Relaxed structures: P-1 HfZrO4(110) [baddeleyite (110)] on C2/m Sc2Si2O7(110)

2 cells of HfZrO4(110) on 3 of Sc2Si2O7(110), with [001] along [1-10]; the film is strained by +1.2% and −4.0% in the plane and +1.4% along its normal. The learned potential PET-MAD placed the film on the substrate, for up to three pairs of terminations. DFT then relaxed up to 6 Å on each side of the interface, with the rest of the substrate held and the rest of the film rigid, and the same atoms of each slab alone.

The interface (20 Hf, 164 O, 24 Sc, 24 Si and 20 Zr atoms), relaxed in r2SCAN+rVV10:
252
Lattice="-0.7165 5.3045 0 -14.043 0 0 0 0 51.2" pbc="T T F"
O -9.759 2.594 6.803
O -5.078 2.594 6.803
O -0.397 2.594 6.803
O -11.416 0.288 7.039
O -6.735 0.288 7.039
O -2.054 0.288 7.039
Sc -13.016 3.838 7.475
Sc -8.335 3.838 7.475
Sc -3.654 3.838 7.475
Si -10.659 1.568 7.685
Si -5.978 1.568 7.685
Si -1.297 1.568 7.685
O -11.765 2.558 8.452
O -7.084 2.558 8.452
O -2.403 2.558 8.452
O -9.693 1.012 8.886
O -5.012 1.012 8.886
O -0.331 1.012 8.886
O -13.656 4.141 9.339
O -8.975 4.141 9.339
O -4.294 4.141 9.339
Si -13.829 0.021 10.03
Si -9.148 0.021 10.03
Si -4.467 0.021 10.03
Sc -12.247 2.886 10.47
Sc -7.566 2.886 10.47
Sc -2.885 2.886 10.47
O -11.127 4.656 10.812
O -6.446 4.656 10.812
O -1.765 4.656 10.812
O -12.912 0.978 10.981
O -8.231 0.978 10.981
O -3.55 0.978 10.981
O -10.85 2.13 11.962
O -6.169 2.13 11.962
O -1.488 2.13 11.962
O -13.383 3.803 11.963
O -8.702 3.803 11.963
O -4.021 3.803 11.963
Sc -11.512 0.199 12.393
Sc -6.831 0.199 12.393
Sc -2.15 0.199 12.393
Si -9.921 3.158 12.826
Si -5.24 3.158 12.826
Si -0.559 3.158 12.826
O -10.85 4.277 13.567
O -6.169 4.277 13.567
O -1.488 4.277 13.567
O -13.852 2.305 13.967
O -9.171 2.305 13.967
O -4.49 2.305 13.967
O -12.173 0.332 14.367
O -7.492 0.332 14.367
O -2.812 0.332 14.367
Si -13.102 1.452 15.108
Si -8.421 1.452 15.108
Si -3.74 1.452 15.108
Sc -11.512 4.41 15.541
Sc -6.831 4.41 15.541
Sc -2.15 4.41 15.541
O -9.64 0.806 15.972
O -4.959 0.806 15.972
O -0.278 0.806 15.972
O -12.174 2.479 15.973
O -7.492 2.479 15.973
O -2.812 2.479 15.973
O -10.133 3.63 17.05
O -5.452 3.63 17.05
O -0.771 3.63 17.05
O -12.667 5.303 17.051
O -7.986 5.303 17.051
O -3.305 5.303 17.051
Sc -10.795 1.7 17.481
Sc -6.114 1.7 17.481
Sc -1.433 1.7 17.481
Si -13.885 4.657 17.914
Si -9.204 4.657 17.914
Si -4.523 4.657 17.914
O -14.098 0.473 18.655
O -9.417 0.473 18.655
O -4.736 0.473 18.655
O -13.136 3.804 19.055
O -8.455 3.804 19.055
O -3.774 3.804 19.055
O -11.457 1.832 19.455
O -6.776 1.832 19.455
O -2.095 1.832 19.455
Si -12.386 2.951 20.196
Si -7.705 2.951 20.196
Si -3.024 2.951 20.196
Sc -10.079 0.605 20.629
Sc -5.397 0.605 20.629
Sc -0.717 0.605 20.629
O -13.634 2.315 21.013
O -11.454 4.004 21.029
O -8.915 2.301 21.051
O -4.21 2.305 21.114
O -6.77 3.965 21.069
O -2.092 3.973 21.054
O -13.992 5.181 21.927
O -11.281 1.632 22.028
O -9.453 5.175 22.109
O -6.529 1.486 22.201
O -4.793 5.111 22.153
O -1.854 1.408 22.319
Sc -0.677 3.229 22.44
Sc -10.046 3.219 22.489
Sc -5.334 3.137 22.684
Si -12.473 0.924 22.901
Si -7.786 0.844 23.021
Si -3.129 0.735 23.112
O -13.434 1.949 23.732
O -8.686 1.996 23.755
O -11.496 0.157 23.933
O -3.986 1.826 23.969
O -7.814 5.083 24.041
O -3.275 4.848 24.128
O -0.711 4.133 24.19
O -10.847 3.287 24.436
O -6.09 3.13 24.679
Si -1.927 4.746 25.022
Si -11.531 4.615 25.081
Si -7.138 4.245 25.227
O -9.598 0.184 25.731
Sc -9.65 2.212 25.656
Sc -14.163 2.594 25.698
O -1.092 0.798 25.893
Sc -4.829 1.93 26.094
O -12.748 4.194 26.052
O -6.25 5.261 26.13
O -8.331 3.644 26.17
O -1.885 3.619 26.213
O -10.649 3.04 27.397
O -3.631 0.735 27.545
O -3.954 3.393 27.508
O -6.216 2.399 27.559
O -13.6 2.426 27.667
Zr -9.467 4.75 27.785
Zr -2.495 4.937 27.814
O -10.61 0.363 27.938
Hf -12.75 4.293 28.117
Hf -5.676 4.477 28.072
O -14.554 5.069 28.301
O -7.568 4.981 28.467
O -8.622 1.456 28.731
O -1.721 1.348 29.045
Hf -10.527 1.96 29.295
Hf -3.552 2.124 29.274
Zr -6.786 1.601 29.48
Zr -13.816 1.555 29.551
O -9.709 3.912 29.632
O -2.632 3.965 29.613
O -4.896 0.567 29.755
O -12.34 3.153 29.792
O -5.378 3.252 29.804
O -12.014 0.534 29.881
O -7.173 0.19 31.209
O -0.167 0.174 31.249
O -7.427 2.805 31.189
O -0.407 2.813 31.197
O -10.077 2.003 31.311
O -3.179 2.109 31.333
Zr -13.029 4.437 31.472
Zr -6.018 4.45 31.463
Hf -9.261 3.955 31.627
Hf -2.256 3.968 31.657
O -11.095 4.643 31.993
O -4.076 4.713 31.951
O -12.296 0.902 32.707
O -5.274 0.902 32.707
Hf -14.131 1.639 33.001
Hf -7.109 1.639 33.001
Zr -10.361 1.167 33.199
Zr -3.34 1.167 33.199
O -13.196 3.504 33.298
O -6.175 3.504 33.298
O -8.494 0.118 33.421
O -1.472 0.118 33.421
O -8.935 2.796 33.435
O -1.914 2.796 33.435
O -10.978 2.382 34.884
O -3.956 2.382 34.884
O -11.424 5.06 34.899
O -4.402 5.06 34.899
O -13.743 1.677 35.025
O -6.722 1.677 35.025
Zr -9.554 4.013 35.124
Zr -2.532 4.013 35.124
Hf -12.806 3.54 35.321
Hf -5.785 3.54 35.321
O -7.62 4.279 35.615
O -0.598 4.279 35.615
O -8.825 0.467 36.382
O -1.803 0.467 36.382
Hf -10.66 1.203 36.676
Hf -3.639 1.203 36.676
Zr -13.912 0.731 36.874
Zr -6.89 0.731 36.874
O -9.725 3.068 36.973
O -2.704 3.068 36.973
O -12.486 2.361 37.11
O -5.465 2.361 37.11
O -12.761 4.987 37.096
O -5.739 4.987 37.096
O -7.507 1.946 38.559
O -0.486 1.946 38.559
O -7.953 4.624 38.575
O -0.931 4.624 38.575
O -10.272 1.241 38.7
O -3.251 1.241 38.7
Zr -13.104 3.578 38.799
Zr -6.083 3.578 38.799
Hf -9.336 3.104 38.996
Hf -2.314 3.104 38.996
O -11.171 3.843 39.29
O -4.149 3.843 39.29
O -13.103 5.262 40.134
O -6.082 5.262 40.134
Hf -7.173 0.794 40.324
Hf -0.152 0.794 40.324
Zr -10.412 0.282 40.508
Zr -3.39 0.282 40.508
O -13.168 2.584 40.635
O -6.146 2.584 40.635
O -9.284 4.596 40.749
O -2.262 4.596 40.749
O -9.017 1.951 40.774
O -1.996 1.951 40.774
O -11.087 1.442 42.196
O -4.066 1.442 42.196
O -11.356 4.148 42.303
O -4.335 4.148 42.303
O -14.034 0.968 42.402
O -7.012 0.968 42.402
Zr -9.547 3.046 42.576
Zr -2.526 3.046 42.576
O -7.608 3.624 42.722
O -0.586 3.624 42.722
Hf -12.836 2.681 42.765
Hf -5.815 2.681 42.765
Hf -10.692 0.301 43.882
Hf -3.671 0.301 43.882
Zr -14.623 5.183 44.034
Zr -7.601 5.183 44.034
O -9.489 1.884 44.168
O -2.468 1.884 44.168
O -9.576 4.626 44.171
O -2.554 4.626 44.171
O -12.501 1.391 44.395
O -5.479 1.391 44.395
O -12.862 4.163 44.389
O -5.84 4.163 44.389

The strained slab of P-1 HfZrO4(110) [baddeleyite (110)] alone (20 Hf, 80 O and 20 Zr atoms), relaxed in r2SCAN+rVV10:
120
Lattice="-0.7165 5.3045 0 -14.043 0 0 0 0 30.24" pbc="T T F"
O -10.605 0.582 6.739
O -3.584 0.582 6.74
O -10.96 3.348 6.728
O -3.939 3.348 6.728
O -13.879 0.125 6.964
O -6.857 0.124 6.964
O -13.983 2.865 6.965
O -6.961 2.865 6.965
Zr -9.549 4.862 7.082
Zr -2.528 4.862 7.082
Hf -12.766 4.435 7.242
Hf -5.744 4.435 7.242
O -8.832 1.114 8.399
O -1.811 1.114 8.399
Hf -10.623 2.054 8.356
Hf -3.602 2.054 8.356
Zr -13.914 1.692 8.549
Zr -6.892 1.692 8.549
O -9.432 3.775 8.719
O -2.411 3.775 8.719
O -12.101 0.584 8.823
O -5.079 0.584 8.824
O -12.377 3.289 8.924
O -5.355 3.289 8.924
O -7.427 2.796 10.343
O -0.406 2.796 10.343
O -7.165 0.149 10.37
O -0.143 0.149 10.37
O -10.292 2.152 10.484
O -3.271 2.152 10.484
Zr -13.055 4.462 10.611
Zr -6.033 4.462 10.611
Hf -9.275 3.951 10.793
Hf -2.253 3.951 10.793
O -11.08 4.781 10.982
O -4.058 4.781 10.982
O -12.294 0.902 11.829
O -5.273 0.902 11.829
Hf -14.13 1.639 12.123
Hf -7.108 1.639 12.123
Zr -10.36 1.166 12.321
Zr -3.338 1.166 12.321
O -13.195 3.504 12.42
O -6.174 3.504 12.42
O -8.492 0.118 12.543
O -1.471 0.118 12.543
O -8.934 2.796 12.557
O -1.913 2.796 12.557
O -10.977 2.382 14.006
O -3.955 2.382 14.006
O -11.422 5.06 14.021
O -4.401 5.06 14.021
O -13.742 1.677 14.147
O -6.721 1.677 14.147
Zr -9.552 4.013 14.246
Zr -2.531 4.013 14.246
Hf -12.805 3.54 14.443
Hf -5.784 3.54 14.443
O -7.619 4.279 14.737
O -0.597 4.279 14.737
O -8.823 0.467 15.504
O -1.802 0.467 15.504
Hf -10.659 1.203 15.798
Hf -3.638 1.203 15.798
Zr -13.911 0.731 15.996
Zr -6.889 0.731 15.996
O -9.724 3.068 16.095
O -2.703 3.068 16.095
O -12.485 2.36 16.232
O -5.463 2.36 16.232
O -12.76 4.987 16.218
O -5.738 4.987 16.218
O -7.506 1.946 17.681
O -0.484 1.946 17.681
O -7.951 4.624 17.696
O -0.93 4.624 17.696
O -10.271 1.241 17.822
O -3.249 1.241 17.822
Zr -13.103 3.578 17.921
Zr -6.082 3.578 17.921
Hf -9.335 3.104 18.118
Hf -2.313 3.104 18.118
O -11.169 3.843 18.412
O -4.148 3.843 18.412
O -13.102 5.262 19.256
O -6.081 5.262 19.256
Hf -7.172 0.794 19.446
Hf -0.151 0.794 19.446
Zr -10.411 0.282 19.63
Zr -3.389 0.282 19.63
O -13.167 2.584 19.757
O -6.145 2.584 19.757
O -9.016 1.95 19.896
O -1.994 1.95 19.896
O -9.283 4.596 19.871
O -2.261 4.596 19.871
O -11.086 1.442 21.318
O -4.065 1.442 21.318
O -11.355 4.148 21.425
O -4.333 4.148 21.425
O -14.033 0.968 21.524
O -7.011 0.968 21.524
Zr -9.546 3.046 21.698
Zr -2.525 3.046 21.698
O -7.607 3.624 21.844
O -0.585 3.624 21.844
Hf -12.835 2.681 21.887
Hf -5.814 2.681 21.887
Hf -10.691 0.301 23.004
Hf -3.67 0.301 23.004
Zr -14.621 5.183 23.156
Zr -7.6 5.183 23.156
O -9.488 1.884 23.29
O -2.467 1.884 23.29
O -9.575 4.626 23.293
O -2.553 4.626 23.293
O -12.5 1.391 23.517
O -5.478 1.391 23.517
O -12.861 4.163 23.511
O -5.839 4.163 23.511
